Relaxed structures from a DFT study of these cases:
- diethylzinc adsorbed on a full inhibitor layer of (dimethylamino)trimethylsilane (bound by SiMe3(NMe2) → SiC5H14N* + ½ H2; 2.0 per nm²) on bare Mo(110)
- the reaction ZnEt2 → C4H9Zn* + H* (by C-H scission; ZnEt2 = diethylzinc) at a full inhibitor layer of (dimethylamino)trimethylsilane (bound by SiMe3(NMe2) → SiC5H14N* + ½ H2; 2.0 per nm²) on bare Mo(110)
- the reaction ZnEt2 → ZnEt* + Et* (ZnEt2 = diethylzinc) at a full inhibitor layer of (dimethylamino)trimethylsilane (bound by SiMe3(NMe2) → SiC5H14N* + ½ H2; 2.0 per nm²) on bare Mo(110)
- diethylzinc adsorbed on a full inhibitor layer of (dimethylamino)trimethylsilane (bound by SiMe3(NMe2) → SiC5H14N* + ½ H2; 2.0 per nm²), less one molecule per cell, on bare Mo(110)
- the reaction ZnEt2 → ZnEt* + Et* (ZnEt2 = diethylzinc) at a full inhibitor layer of (dimethylamino)trimethylsilane (bound by SiMe3(NMe2) → SiC5H14N* + ½ H2; 2.0 per nm²), less one molecule per cell, on bare Mo(110)

They can include metastable forms and reference structures, such as a clean host or a free molecule. Learned potentials proposed many of the starting structures, and made any amorphous part.

A slab (C15H42Mo88N3Si3), relaxed in r2SCAN+rVV10 with the first 44 atoms held:
151
Lattice="12.9631 0 0 -6.1003 11.8623 0 0 0 25" pbc="T T F"
Mo 6.482 0 6
Mo 9.15 0.539 6
Mo 11.819 1.078 6
Mo 1.525 1.618 6
Mo 4.194 2.157 6
Mo 6.863 2.696 6
Mo 9.532 3.235 6
Mo -0.762 3.774 6
Mo 1.906 4.314 6
Mo 4.575 4.853 6
Mo 7.244 5.392 6
Mo -3.05 5.931 6
Mo -0.381 6.47 6
Mo 2.288 7.01 6
Mo 4.957 7.549 6
Mo 7.625 8.088 6
Mo -2.669 8.627 6
Mo 0 9.166 6
Mo 2.669 9.706 6
Mo 5.338 10.245 6
Mo -4.957 10.784 6
Mo -2.288 11.323 6
Mo 0 0 8.223
Mo 2.669 0.539 8.223
Mo 5.338 1.078 8.223
Mo 8.007 1.618 8.223
Mo 10.676 2.157 8.223
Mo 0.381 2.696 8.223
Mo 3.05 3.235 8.223
Mo 5.719 3.774 8.223
Mo 8.388 4.314 8.223
Mo -1.906 4.853 8.223
Mo 0.763 5.392 8.223
Mo 3.431 5.931 8.223
Mo 6.1 6.47 8.223
Mo 8.769 7.01 8.223
Mo -1.525 7.549 8.223
Mo 1.144 8.088 8.223
Mo 3.813 8.627 8.223
Mo 6.482 9.166 8.223
Mo -3.813 9.706 8.223
Mo -1.144 10.245 8.223
Mo 1.525 10.784 8.223
Mo 4.194 11.323 8.223
Mo 11.833 1.07 10.45
Mo 9.549 3.217 10.43
Mo -0.386 6.484 10.436
Mo 4.939 7.556 10.428
Mo 9.138 0.537 10.46
Mo 1.529 1.623 10.459
Mo 4.222 2.162 10.459
Mo 6.869 2.704 10.491
Mo -0.758 3.792 10.46
Mo 1.901 4.31 10.452
Mo 4.574 4.849 10.471
Mo 7.241 5.368 10.466
Mo 9.902 5.923 10.479
Mo 2.296 7.019 10.466
Mo 7.622 8.08 10.476
Mo -2.675 8.629 10.459
Mo 0.003 9.174 10.455
Mo 2.669 9.716 10.467
Mo 5.341 10.221 10.461
Mo -4.956 10.783 10.451
Mo -2.292 11.323 10.459
Mo 0.378 11.857 10.461
Mo -0.001 0.025 12.602
Mo 2.656 0.511 12.58
Mo 5.318 1.053 12.586
Mo 8.037 1.63 12.584
Mo 10.695 2.233 12.571
Mo 0.373 2.686 12.647
Mo 3.02 3.262 12.615
Mo 8.348 4.338 12.643
Mo -1.911 4.86 12.585
Mo 0.797 5.379 12.622
Mo 3.485 5.975 12.584
Mo 6.107 6.417 12.566
Mo 8.819 7.034 12.647
Mo -1.511 7.55 12.594
Mo 1.152 8.094 12.579
Mo 6.494 9.178 12.57
Mo -3.813 9.69 12.603
Mo -1.142 10.231 12.592
Mo 4.196 11.393 12.575
Mo 3.797 8.623 12.709
Mo 1.538 10.758 12.654
Mo 5.656 3.694 12.78
C 7.665 5.827 14.319
C 1.337 3.733 14.37
H 6.668 6.412 14.459
C 2.696 11.477 14.461
H 3.824 11.676 14.548
H 2.455 3.677 14.552
H 1.121 4.84 14.592
H 8.385 6.566 14.773
H 8.421 0.53 14.95
H 5.92 8.495 15.138
N 3.831 8.834 15.138
H 5.369 1.523 15.213
H 7.115 1.84 15.249
N 5.897 3.573 15.226
H 5.456 10.202 15.244
H 0.625 8.54 15.293
H 4.287 6.812 15.377
H 2.552 7.159 15.41
H -5.098 11.458 15.364
H 11.36 2.402 15.464
H 12.478 0.522 15.613
C 6.154 2.172 15.627
H 9.125 2.972 15.644
H 3.893 3.178 15.64
H 4.278 4.901 15.569
C 5.197 9.197 15.58
Si 7.279 4.654 15.719
C 3.53 7.517 15.732
Si 2.614 10.071 15.686
H -1.432 4.11 15.809
C 4.636 3.931 15.901
Si 0.739 3.021 16.041
C 0.973 9.256 16.042
C 0.465 0.245 16.077
C -1.109 3.115 16.129
H 0.205 10.034 16.095
H 3.183 0.614 16.153
N 1.237 1.418 16.423
C 8.69 3.649 16.378
H 6.138 2.061 16.722
H 9.474 4.348 16.676
H 5.294 9.14 16.673
H 3.568 7.552 16.833
C 2.548 1.073 16.928
H 5.852 6.343 16.944
H 4.751 3.932 16.993
H 1.013 8.753 17.015
H -5.854 11.502 16.972
H -1.463 2.944 17.15
H 0.955 5.169 17.215
C 6.716 5.714 17.166
H 3.058 1.955 17.318
H 8.396 3.085 17.268
H 2.493 4.326 17.325
C 3.189 10.742 17.349
H 4.099 11.341 17.272
C 1.412 4.185 17.356
H 7.544 6.379 17.429
H 2.402 11.391 17.746
H 2.46 0.352 17.752
H 6.482 5.12 18.054
H 3.359 9.955 18.09
H 1.146 3.833 18.356

A slab (C15H42Mo88N3Si3), relaxed in r2SCAN+rVV10 with the first 44 atoms held:
151
Lattice="12.9631 0 0 -6.1003 11.8623 0 0 0 25" pbc="T T F"
Mo 6.482 0 6
Mo 9.15 0.539 6
Mo 11.819 1.078 6
Mo 1.525 1.618 6
Mo 4.194 2.157 6
Mo 6.863 2.696 6
Mo 9.532 3.235 6
Mo -0.762 3.774 6
Mo 1.906 4.314 6
Mo 4.575 4.853 6
Mo 7.244 5.392 6
Mo -3.05 5.931 6
Mo -0.381 6.47 6
Mo 2.288 7.01 6
Mo 4.957 7.549 6
Mo 7.625 8.088 6
Mo -2.669 8.627 6
Mo 0 9.166 6
Mo 2.669 9.706 6
Mo 5.338 10.245 6
Mo -4.957 10.784 6
Mo -2.288 11.323 6
Mo 0 0 8.223
Mo 2.669 0.539 8.223
Mo 5.338 1.078 8.223
Mo 8.007 1.618 8.223
Mo 10.676 2.157 8.223
Mo 0.381 2.696 8.223
Mo 3.05 3.235 8.223
Mo 5.719 3.774 8.223
Mo 8.388 4.314 8.223
Mo -1.906 4.853 8.223
Mo 0.763 5.392 8.223
Mo 3.431 5.931 8.223
Mo 6.1 6.47 8.223
Mo 8.769 7.01 8.223
Mo -1.525 7.549 8.223
Mo 1.144 8.088 8.223
Mo 3.813 8.627 8.223
Mo 6.482 9.166 8.223
Mo -3.813 9.706 8.223
Mo -1.144 10.245 8.223
Mo 1.525 10.784 8.223
Mo 4.194 11.323 8.223
Mo -0.756 3.774 10.415
Mo 4.582 4.85 10.445
Mo 7.614 8.103 10.444
Mo 5.336 10.222 10.448
Mo 6.483 0.004 10.453
Mo 9.145 0.539 10.46
Mo 11.821 1.078 10.456
Mo 1.537 1.623 10.465
Mo 4.174 2.134 10.49
Mo 6.867 2.706 10.468
Mo 9.534 3.24 10.474
Mo 1.906 4.312 10.459
Mo 7.251 5.397 10.474
Mo 9.904 5.926 10.459
Mo -0.382 6.462 10.459
Mo 2.303 7.025 10.459
Mo 4.959 7.54 10.453
Mo -2.685 8.623 10.465
Mo -0.007 9.176 10.451
Mo 2.673 9.71 10.466
Mo -4.939 10.804 10.484
Mo -2.292 11.322 10.47
Mo 5.349 1.086 12.584
Mo 8.049 1.617 12.614
Mo 10.728 2.184 12.585
Mo 0.374 2.673 12.605
Mo 3.09 3.285 12.615
Mo 5.729 3.773 12.593
Mo -1.916 4.883 12.605
Mo 0.756 5.426 12.565
Mo 3.425 5.927 12.589
Mo 6.106 6.438 12.571
Mo 8.79 6.966 12.63
Mo -1.466 7.61 12.576
Mo 1.147 8.116 12.587
Mo 6.466 9.153 12.574
Mo -3.827 9.663 12.588
Mo -1.144 10.271 12.567
Mo 1.534 10.751 12.64
Mo 4.191 11.37 12.582
Mo 6.82 11.843 12.576
Mo 8.411 4.285 12.701
Mo 3.783 8.605 12.727
Mo 2.653 0.545 12.863
C 1.918 2.408 14.379
C 9.475 5.402 14.376
C 2.676 11.49 14.453
H 3.787 11.767 14.54
H 0.894 2.891 14.564
H -2.353 5.393 14.553
H 9.225 6.497 14.605
H 2.605 3.258 14.68
H 8.323 0.525 14.922
H -3.435 9.503 14.971
H 5.933 8.432 15.092
N 3.853 8.812 15.132
H -1.405 10.659 15.115
H 5.5 10.152 15.211
N -3.289 11.6 15.209
H 0.557 8.724 15.348
H -4.988 10.337 15.268
H 4.768 0.547 15.38
H 4.251 6.757 15.382
H 2.535 7.172 15.449
H 5.453 4.683 15.517
C -3.933 10.32 15.532
H 12.579 0.45 15.554
H 9.955 2.28 15.555
C 5.232 9.149 15.55
C -1.884 11.502 15.632
H 6.202 2.33 15.728
H 6.641 5.969 15.72
C 3.532 7.499 15.743
Si 2.669 10.086 15.69
Si 1.978 1.208 15.79
Si 9.019 4.551 16.004
H 11.181 3.411 16.099
N 7.374 4.035 16.083
C 6.307 5.01 16.129
C 1.044 9.293 16.145
C 10.148 3.089 16.265
C 0.265 0.768 16.378
H 0.361 10.097 16.432
H 7.772 2.017 16.485
C 6.933 2.714 16.459
H 5.348 9.089 16.641
H -3.823 10.068 16.598
H -1.81 11.32 16.714
H -0.197 1.657 16.818
H 3.6 7.548 16.841
H 3.922 2.316 16.891
H 1.171 8.646 17.018
H -5.82 11.848 17.141
C 2.939 1.959 17.208
H 5.944 5.18 17.157
H 8.7 6.711 17.206
H 4.249 11.35 17.186
H 10.072 2.688 17.281
C 9.348 5.838 17.333
H -2.581 6.191 17.278
C 3.325 10.782 17.314
H 6.459 2.712 17.454
H 2.383 2.822 17.585
H 2.575 11.467 17.721
H 3.079 1.265 18.041
H 3.5 10.01 18.069
H 9.176 5.44 18.337

A slab (C19H52Mo88N3Si3Zn), relaxed in r2SCAN+rVV10 with the first 44 atoms held:
166
Lattice="12.9631 0 0 -6.1003 11.8623 0 0 0 27.5" pbc="T T F"
Mo 6.482 0 6
Mo 9.15 0.539 6
Mo 11.819 1.078 6
Mo 1.525 1.618 6
Mo 4.194 2.157 6
Mo 6.863 2.696 6
Mo 9.532 3.235 6
Mo -0.762 3.774 6
Mo 1.906 4.314 6
Mo 4.575 4.853 6
Mo 7.244 5.392 6
Mo -3.05 5.931 6
Mo -0.381 6.47 6
Mo 2.288 7.01 6
Mo 4.957 7.549 6
Mo 7.625 8.088 6
Mo -2.669 8.627 6
Mo 0 9.166 6
Mo 2.669 9.706 6
Mo 5.338 10.245 6
Mo -4.957 10.784 6
Mo -2.288 11.323 6
Mo 0 0 8.223
Mo 2.669 0.539 8.223
Mo 5.338 1.078 8.223
Mo 8.007 1.618 8.223
Mo 10.676 2.157 8.223
Mo 0.381 2.696 8.223
Mo 3.05 3.235 8.223
Mo 5.719 3.774 8.223
Mo 8.388 4.314 8.223
Mo -1.906 4.853 8.223
Mo 0.763 5.392 8.223
Mo 3.431 5.931 8.223
Mo 6.1 6.47 8.223
Mo 8.769 7.01 8.223
Mo -1.525 7.549 8.223
Mo 1.144 8.088 8.223
Mo 3.813 8.627 8.223
Mo 6.482 9.166 8.223
Mo -3.813 9.706 8.223
Mo -1.144 10.245 8.223
Mo 1.525 10.784 8.223
Mo 4.194 11.323 8.223
Mo 9.14 0.541 10.447
Mo 1.547 1.611 10.415
Mo 6.852 2.702 10.449
Mo -0.773 3.793 10.446
Mo 4.572 4.858 10.447
Mo 9.873 5.946 10.423
Mo 4.963 7.552 10.436
Mo 0.011 9.167 10.448
Mo -2.281 11.276 10.449
Mo 6.479 -0.001 10.461
Mo 11.84 1.08 10.473
Mo 4.208 2.153 10.473
Mo 9.546 3.235 10.462
Mo 1.894 4.295 10.47
Mo 7.228 5.381 10.459
Mo -0.415 6.456 10.476
Mo 2.308 7.017 10.48
Mo 7.632 8.121 10.465
Mo -2.695 8.635 10.459
Mo 2.669 9.706 10.47
Mo 5.342 10.223 10.456
Mo -4.95 10.799 10.49
Mo 6.091 6.474 12.53
Mo -1.535 7.562 12.55
Mo 5.353 1.088 12.578
Mo 8.056 1.576 12.606
Mo 10.703 2.16 12.58
Mo 0.384 2.68 12.626
Mo 3.11 3.295 12.618
Mo 8.384 4.257 12.583
Mo 3.465 6.004 12.585
Mo 8.825 6.961 12.616
Mo 1.127 8.105 12.621
Mo 6.469 9.146 12.578
Mo -1.132 10.28 12.574
Mo 1.513 10.755 12.644
Mo 4.188 11.361 12.569
Mo 2.637 0.566 12.667
Mo -1.901 4.853 12.714
Mo 0.78 5.417 12.703
Mo 6.792 11.82 12.661
Mo 5.771 3.762 12.764
Mo 3.728 8.629 12.761
Mo -3.842 9.67 12.77
H 2.413 4.864 13.701
C 1.962 2.09 14.078
C -0.477 4.023 14.113
C 9.033 5.275 14.437
C 2.663 11.65 14.38
H 9.885 0.058 14.452
H 2.82 2.77 14.467
H 0.404 4.79 14.457
H 8.848 6.374 14.639
H 8.316 0.726 14.785
H 10.062 5.115 14.838
Zn -0.175 6.86 14.791
H 12.449 0.022 14.975
H 1.375 2.059 14.996
H -1.572 10.242 14.987
Si -4.005 11.58 14.967
N -3.638 9.769 15.064
N 6.214 3.976 15.193
N 3.603 8.923 15.215
H 5.478 9.887 15.215
H 4.25 4.723 15.34
H 5.503 5.964 15.309
H 5.541 8.122 15.26
H -1.96 8.524 15.276
H 6.46 1.877 15.425
H 4.789 2.447 15.45
H 11.437 2.615 15.38
C -0.849 3.468 15.484
H 3.546 6.831 15.487
H 7.46 8.915 15.539
C -2.259 9.551 15.5
H 1.983 7.614 15.63
C 5.012 9 15.643
H 0.404 9.345 15.635
H 9.19 2.262 15.725
Si 7.924 4.432 15.71
C 5.249 4.976 15.7
C -5.765 11.793 15.681
C 5.806 2.677 15.775
Si 2.658 10.393 15.753
C 3.041 7.721 15.864
H 8.861 7.905 15.899
C -4.484 8.928 15.911
H 0.029 3.114 16.04
H -1.342 4.209 16.122
H 4.201 0.322 16.262
H 0.308 0.843 16.282
H 6.955 10.965 16.348
C 3.125 0.37 16.436
C 0.965 9.931 16.362
C 8.788 2.956 16.462
H 0.411 10.86 16.531
H 2.865 1.41 16.642
H -2.143 9.723 16.579
C -0.619 6.705 16.726
H 5.114 9.025 16.738
H 5.239 5.016 16.797
H -1.585 6.183 16.772
H 5.816 2.707 16.875
H 7.213 6.553 16.904
H 9.63 3.336 17.047
H 3.169 7.767 16.955
H -4.473 9.276 16.956
H 4.535 11.54 16.978
H 8.14 2.406 17.146
H -0.813 7.704 17.128
H 0.738 5.04 17.173
C 7.736 5.628 17.152
C 3.555 11.13 17.23
H 1.004 9.382 17.307
H -3.198 11.653 17.339
H 8.742 5.897 17.488
H 9.048 0.089 17.62
C 0.412 5.991 17.601
H 1.31 6.6 17.727
H 7.22 5.168 18
H 3.685 10.41 18.044
H 0.033 5.777 18.607

A slab (C19H52Mo88N3Si3Zn), relaxed in r2SCAN+rVV10 with the first 44 atoms held:
166
Lattice="12.9631 0 0 -6.1003 11.8623 0 0 0 27.5" pbc="T T F"
Mo 6.482 0 6
Mo 9.15 0.539 6
Mo 11.819 1.078 6
Mo 1.525 1.618 6
Mo 4.194 2.157 6
Mo 6.863 2.696 6
Mo 9.532 3.235 6
Mo -0.762 3.774 6
Mo 1.906 4.314 6
Mo 4.575 4.853 6
Mo 7.244 5.392 6
Mo -3.05 5.931 6
Mo -0.381 6.47 6
Mo 2.288 7.01 6
Mo 4.957 7.549 6
Mo 7.625 8.088 6
Mo -2.669 8.627 6
Mo 0 9.166 6
Mo 2.669 9.706 6
Mo 5.338 10.245 6
Mo -4.957 10.784 6
Mo -2.288 11.323 6
Mo 0 0 8.223
Mo 2.669 0.539 8.223
Mo 5.338 1.078 8.223
Mo 8.007 1.618 8.223
Mo 10.676 2.157 8.223
Mo 0.381 2.696 8.223
Mo 3.05 3.235 8.223
Mo 5.719 3.774 8.223
Mo 8.388 4.314 8.223
Mo -1.906 4.853 8.223
Mo 0.763 5.392 8.223
Mo 3.431 5.931 8.223
Mo 6.1 6.47 8.223
Mo 8.769 7.01 8.223
Mo -1.525 7.549 8.223
Mo 1.144 8.088 8.223
Mo 3.813 8.627 8.223
Mo 6.482 9.166 8.223
Mo -3.813 9.706 8.223
Mo -1.144 10.245 8.223
Mo 1.525 10.784 8.223
Mo 4.194 11.323 8.223
Mo 4.214 2.147 10.439
Mo 1.895 4.321 10.447
Mo -0.403 6.482 10.447
Mo 4.958 7.538 10.439
Mo 7.603 8.105 10.439
Mo 0.001 9.161 10.441
Mo 0.387 11.852 10.441
Mo 9.149 0.536 10.457
Mo 11.837 1.08 10.457
Mo 1.549 1.644 10.481
Mo 6.891 2.725 10.457
Mo 9.532 3.234 10.466
Mo -0.743 3.772 10.45
Mo 4.573 4.845 10.478
Mo 7.241 5.388 10.471
Mo 9.886 5.92 10.465
Mo 2.297 7.031 10.469
Mo -2.681 8.625 10.48
Mo 2.674 9.708 10.469
Mo 5.328 10.224 10.463
Mo -4.945 10.802 10.463
Mo -2.299 11.309 10.454
Mo 5.385 1.1 12.535
Mo 6.452 9.163 12.535
Mo -0.02 0.04 12.582
Mo 8.055 1.599 12.604
Mo 10.725 2.233 12.591
Mo 5.694 3.785 12.624
Mo -1.959 4.844 12.573
Mo 0.829 5.376 12.594
Mo 3.498 6.017 12.572
Mo 6.137 6.469 12.608
Mo 8.8 6.94 12.592
Mo -1.504 7.566 12.617
Mo 1.125 8.096 12.577
Mo -1.17 10.268 12.622
Mo 1.481 10.746 12.621
Mo 4.185 11.403 12.567
Mo 2.7 0.542 12.655
Mo 0.378 2.709 12.684
Mo 3.049 3.225 12.707
Mo -3.831 9.705 12.666
Mo 8.33 4.207 12.811
Mo 3.772 8.648 12.757
C 1.385 3.845 14.357
C -2.719 6.444 14.355
C -2.84 10.741 14.371
C 2.552 11.63 14.381
H 9.769 0.007 14.501
H 2.541 3.749 14.512
H 1.227 4.974 14.532
H -2.101 5.498 14.53
H -4.34 9.088 14.57
H -1.755 10.634 14.652
H -3.068 11.806 14.674
H 8.196 0.68 14.829
Zn 4.337 2.111 14.771
H -2.05 7.212 14.82
H 6.573 6.829 15.102
H 5.872 8.939 15.1
N 8.525 4.277 15.224
N 3.764 9.052 15.163
C -3.692 9.798 15.193
H 0.559 8.639 15.306
H 5.249 10.576 15.295
H 10.533 3.575 15.353
H 6.418 4.469 15.443
H 9.297 2.33 15.481
H 2.588 7.32 15.51
H -0.668 1.499 15.62
H 7.047 2.83 15.593
Si 8.922 5.995 15.619
H 4.334 7.057 15.551
C 5.096 9.537 15.59
Si 2.485 10.253 15.652
C 9.549 3.354 15.767
C 7.242 3.873 15.839
C 3.538 7.75 15.832
H -3.087 9.123 15.805
H -4.417 10.326 15.817
H 3.363 4.891 15.942
C 7.318 6.912 15.898
H 0.906 0.798 15.964
Si 0.966 3.273 16.1
H -0.887 4.917 16.103
H 7.521 7.972 16.053
C 0.892 9.368 16.05
H 0.102 10.12 16.137
H 6.112 0.958 16.236
C 0.205 1.577 16.277
C 5.106 1.342 16.449
H 5.221 9.441 16.678
H -1.697 11.161 16.727
C -0.156 4.577 16.836
H 6.873 6.534 16.826
H 9.589 3.413 16.864
H 7.277 3.972 16.935
H 3.54 7.862 16.928
N 2.48 3.284 16.991
C 3.269 4.506 16.959
H 0.989 8.87 17.021
H 5.251 2.219 17.094
H 0.427 5.456 17.128
C 4.293 0.281 17.188
H 3.224 0.505 17.191
H 3.887 11.663 17.197
H -0.117 1.377 17.303
H 4.284 4.305 17.325
C 9.651 6.109 17.35
C 3.01 11.019 17.291
H -2.311 5.701 17.459
H 2.844 5.302 17.595
H -3.267 7.168 17.623
H -0.689 4.216 17.719
H 2.182 11.639 17.651
H 8.997 5.625 18.081
H 3.213 10.274 18.066
H 4.603 0.172 18.235
H 1.854 1.854 18.409
C 2.443 2.769 18.352
H 3.456 2.533 18.695
H 2.016 3.499 19.059

A slab (C14H38Mo88N2Si2Zn), relaxed in r2SCAN+rVV10 with the first 44 atoms held:
145
Lattice="12.9631 0 0 -6.1003 11.8623 0 0 0 25" pbc="T T F"
Mo 6.482 0 6
Mo 9.15 0.539 6
Mo 11.819 1.078 6
Mo 1.525 1.618 6
Mo 4.194 2.157 6
Mo 6.863 2.696 6
Mo 9.532 3.235 6
Mo -0.762 3.774 6
Mo 1.906 4.314 6
Mo 4.575 4.853 6
Mo 7.244 5.392 6
Mo -3.05 5.931 6
Mo -0.381 6.47 6
Mo 2.288 7.01 6
Mo 4.957 7.549 6
Mo 7.625 8.088 6
Mo -2.669 8.627 6
Mo 0 9.166 6
Mo 2.669 9.706 6
Mo 5.338 10.245 6
Mo -4.957 10.784 6
Mo -2.288 11.323 6
Mo 0 0 8.223
Mo 2.669 0.539 8.223
Mo 5.338 1.078 8.223
Mo 8.007 1.618 8.223
Mo 10.676 2.157 8.223
Mo 0.381 2.696 8.223
Mo 3.05 3.235 8.223
Mo 5.719 3.774 8.223
Mo 8.388 4.314 8.223
Mo -1.906 4.853 8.223
Mo 0.763 5.392 8.223
Mo 3.431 5.931 8.223
Mo 6.1 6.47 8.223
Mo 8.769 7.01 8.223
Mo -1.525 7.549 8.223
Mo 1.144 8.088 8.223
Mo 3.813 8.627 8.223
Mo 6.482 9.166 8.223
Mo -3.813 9.706 8.223
Mo -1.144 10.245 8.223
Mo 1.525 10.784 8.223
Mo 4.194 11.323 8.223
Mo 6.477 0.006 10.447
Mo -0.753 3.757 10.438
Mo 4.964 7.548 10.436
Mo 7.612 8.101 10.431
Mo 9.139 0.531 10.463
Mo 11.814 1.081 10.453
Mo 1.526 1.621 10.469
Mo 4.195 2.133 10.457
Mo 6.873 2.713 10.464
Mo 9.539 3.235 10.462
Mo 1.9 4.314 10.459
Mo 4.576 4.85 10.451
Mo 7.248 5.403 10.469
Mo 9.9 5.92 10.47
Mo -0.384 6.466 10.471
Mo 2.299 7.028 10.466
Mo -2.673 8.614 10.47
Mo 0.002 9.17 10.469
Mo 2.666 9.712 10.474
Mo 5.324 10.233 10.47
Mo -4.945 10.8 10.464
Mo -2.29 11.318 10.454
Mo -0.007 0.022 12.587
Mo 5.311 1.094 12.585
Mo 8.01 1.631 12.552
Mo 10.674 2.166 12.597
Mo 0.383 2.672 12.636
Mo 3.031 3.3 12.585
Mo 5.699 3.786 12.577
Mo -1.939 4.84 12.575
Mo 0.79 5.41 12.603
Mo 3.479 5.977 12.57
Mo 6.14 6.465 12.573
Mo 8.817 6.96 12.616
Mo 1.141 8.067 12.588
Mo 6.533 9.153 12.55
Mo -3.803 9.704 12.59
Mo -1.154 10.223 12.563
Mo 4.204 11.337 12.578
Mo 2.638 0.534 12.712
Mo -1.509 7.58 12.658
Mo 3.846 8.601 12.736
Mo 1.48 10.818 12.686
Mo 8.325 4.252 12.783
C -2.664 6.386 14.337
C 1.513 3.402 14.463
H -2.033 5.437 14.517
H 2.623 3.668 14.559
H 4.989 8.248 14.718
Zn 2.574 9.652 14.71
H -2.002 7.157 14.816
H 1.067 4.3 14.939
H 4.783 0.418 15.056
N 2.692 0.729 15.114
H 0.907 11.724 15.073
H 4.295 2.126 15.21
N 8.387 4.306 15.183
H 12.423 0.473 15.252
H 3.346 6.422 15.324
H 6.783 7.086 15.313
C 4.098 8.465 15.343
H 8.902 2.261 15.351
H 10.282 3.362 15.373
H 6.321 4.796 15.361
H -2.933 10.554 15.395
H -4.668 10.909 15.424
C 4.062 1.107 15.528
H 6.706 3.072 15.48
Si 9.017 5.954 15.636
Si 1.474 1.971 15.669
C 9.255 3.229 15.721
H -0.5 9.713 15.657
C 1.323 10.892 15.659
C -3.689 11.272 15.733
C 7.039 4.077 15.759
C -0.162 1.143 16.03
C 7.617 7.129 16.016
C 3.657 7.187 16.049
H 7.997 8.154 15.978
H 4.484 9.209 16.054
H -0.917 1.926 16.155
C 0.207 10.139 16.379
H 2.017 11.368 16.365
H 4.192 1.024 16.615
H 4.459 6.753 16.66
H 2.795 7.356 16.702
H 9.237 3.219 16.818
H -3.643 11.332 16.831
H 7.061 4.147 16.857
H -0.099 0.586 16.97
H 7.239 6.939 17.027
H 0.589 9.3 16.968
H -0.36 10.784 17.062
H -2.101 5.21 17.177
C 2.059 2.627 17.333
H 2.983 3.204 17.256
C 9.947 5.799 17.262
H -2.729 6.805 17.584
H 1.291 3.297 17.73
H 2.211 1.834 18.072
H 9.335 5.368 18.059

A slab (C14H38Mo88N2Si2Zn), relaxed in r2SCAN+rVV10 with the first 44 atoms held:
145
Lattice="12.9631 0 0 -6.1003 11.8623 0 0 0 25" pbc="T T F"
Mo 6.482 0 6
Mo 9.15 0.539 6
Mo 11.819 1.078 6
Mo 1.525 1.618 6
Mo 4.194 2.157 6
Mo 6.863 2.696 6
Mo 9.532 3.235 6
Mo -0.762 3.774 6
Mo 1.906 4.314 6
Mo 4.575 4.853 6
Mo 7.244 5.392 6
Mo -3.05 5.931 6
Mo -0.381 6.47 6
Mo 2.288 7.01 6
Mo 4.957 7.549 6
Mo 7.625 8.088 6
Mo -2.669 8.627 6
Mo 0 9.166 6
Mo 2.669 9.706 6
Mo 5.338 10.245 6
Mo -4.957 10.784 6
Mo -2.288 11.323 6
Mo 0 0 8.223
Mo 2.669 0.539 8.223
Mo 5.338 1.078 8.223
Mo 8.007 1.618 8.223
Mo 10.676 2.157 8.223
Mo 0.381 2.696 8.223
Mo 3.05 3.235 8.223
Mo 5.719 3.774 8.223
Mo 8.388 4.314 8.223
Mo -1.906 4.853 8.223
Mo 0.763 5.392 8.223
Mo 3.431 5.931 8.223
Mo 6.1 6.47 8.223
Mo 8.769 7.01 8.223
Mo -1.525 7.549 8.223
Mo 1.144 8.088 8.223
Mo 3.813 8.627 8.223
Mo 6.482 9.166 8.223
Mo -3.813 9.706 8.223
Mo -1.144 10.245 8.223
Mo 1.525 10.784 8.223
Mo 4.194 11.323 8.223
Mo -0.759 3.76 10.434
Mo 2.296 7.011 10.436
Mo 7.614 8.1 10.424
Mo -2.291 11.324 10.442
Mo 6.481 0.005 10.456
Mo 9.139 0.546 10.452
Mo 11.813 1.084 10.461
Mo 1.532 1.627 10.461
Mo 4.194 2.136 10.459
Mo 6.879 2.709 10.467
Mo 9.538 3.234 10.47
Mo 1.9 4.31 10.461
Mo 4.578 4.846 10.451
Mo 7.246 5.399 10.474
Mo 9.896 5.926 10.475
Mo -0.39 6.458 10.475
Mo 4.967 7.555 10.456
Mo -2.681 8.612 10.476
Mo -0.005 9.166 10.46
Mo 2.681 9.717 10.464
Mo 5.331 10.245 10.453
Mo -4.943 10.796 10.469
Mo 0.048 0.077 12.566
Mo 5.338 1.077 12.59
Mo 8.025 1.597 12.569
Mo 10.686 2.159 12.594
Mo 3.031 3.299 12.6
Mo 5.696 3.774 12.585
Mo -1.948 4.841 12.58
Mo 0.785 5.421 12.586
Mo 3.464 5.988 12.568
Mo 6.114 6.47 12.58
Mo 8.804 6.959 12.618
Mo 1.177 8.07 12.582
Mo 6.48 9.192 12.602
Mo -3.825 9.703 12.587
Mo -1.139 10.226 12.585
Mo 1.491 10.749 12.636
Mo 4.211 11.303 12.628
Mo 2.677 0.535 12.711
Mo 0.397 2.69 12.653
Mo -1.518 7.602 12.688
Mo 3.836 8.645 12.659
Mo 8.315 4.248 12.774
C -2.683 6.374 14.338
C 4.826 9.692 14.42
C 1.528 3.32 14.51
H -2.047 5.426 14.518
H 2.639 3.572 14.607
H 5.946 9.605 14.6
H 4.659 10.799 14.616
H -2.019 7.146 14.819
Zn 0.112 9.199 14.752
H 1.088 4.211 14.995
H 12.465 0.337 15.129
N 2.7 0.657 15.119
H 4.8 0.373 15.156
N 8.347 4.307 15.172
H 4.281 2.069 15.299
H 8.812 2.249 15.346
H 6.293 4.846 15.328
H 6.817 7.168 15.298
H -4.638 10.805 15.326
H 6.635 3.111 15.449
H 10.217 3.318 15.382
H -2.894 10.487 15.365
C 4.048 1.045 15.598
Si 9.005 5.941 15.642
H 4.302 7.902 15.559
C 4.163 8.984 15.616
H 3.09 9.179 15.628
Si 1.455 1.864 15.678
C 9.183 3.21 15.719
C 6.989 4.108 15.732
C -3.68 11.18 15.688
C -0.175 0.989 15.947
C 7.628 7.143 16.029
H 11.999 1.737 16.066
H 8.055 8.151 16.05
H 4.585 9.33 16.568
H 4.121 0.958 16.69
C 0.129 8.884 16.708
H 9.151 3.2 16.815
H 6.998 4.177 16.829
H 0.263 7.801 16.82
H -3.683 11.206 16.787
H -0.132 0.393 16.865
H 7.214 6.927 17.019
H -2.031 8.923 17.034
H 1.024 9.35 17.133
H -2.132 5.126 17.164
C 9.935 5.744 17.262
C 1.953 2.455 17.392
H 2.853 3.073 17.382
H -1.228 10.43 17.428
C -1.115 9.343 17.464
H -2.705 6.734 17.597
H 1.142 3.07 17.793
H 2.111 1.632 18.095
H 9.312 5.321 18.054
H -1.095 9.056 18.522
